Relaxed crystal structures

TiNF (Pmmn), relaxed in r2SCAN+rVV10:
{"group": "Pmmn", "origin": 2, "cell": {"a": 3.049, "b": 3.927, "c": 5.692}, "sites": [["Ti", "2a", 0.25, 0.25, 0.1435], ["N", "2b", 0.25, 0.75, 0.082], ["F", "2b", 0.25, 0.75, 0.6233]]}

PaCBr (Pmmn), relaxed in r2SCAN+rVV10:
{"group": "Pmmn", "origin": 2, "cell": {"a": 3.954, "b": 4.225, "c": 9.098}, "sites": [["Pa", "2a", 0.25, 0.25, 0.1184], ["C", "2b", 0.25, 0.75, 0.0195], ["Br", "2b", 0.25, 0.75, 0.6425]]}

PaCBr (P4/nmm), relaxed in r2SCAN+rVV10:
{"group": "P4/nmm", "origin": 2, "cell": {"a": 3.953, "c": 7.918}, "sites": [["Pa", "2c", 0.25, 0.25, 0.1447], ["C", "2a", 0.75, 0.25, 0], ["Br", "2c", 0.25, 0.25, 0.6437]]}

PaCI (Pmmn), relaxed in r2SCAN+rVV10:
{"group": "Pmmn", "origin": 2, "cell": {"a": 4.031, "b": 4.233, "c": 9.984}, "sites": [["Pa", "2a", 0.25, 0.25, 0.1058], ["C", "2b", 0.25, 0.75, 0.0143], ["I", "2b", 0.25, 0.75, 0.6517]]}

HfNAt (Pmmn), relaxed in r2SCAN+rVV10:
{"group": "Pmmn", "origin": 2, "cell": {"a": 3.754, "b": 4.099, "c": 9.649}, "sites": [["Hf", "2a", 0.25, 0.25, 0.0847], ["N", "2b", 0.25, 0.75, 0.0249], ["At", "2b", 0.25, 0.75, 0.6689]]}
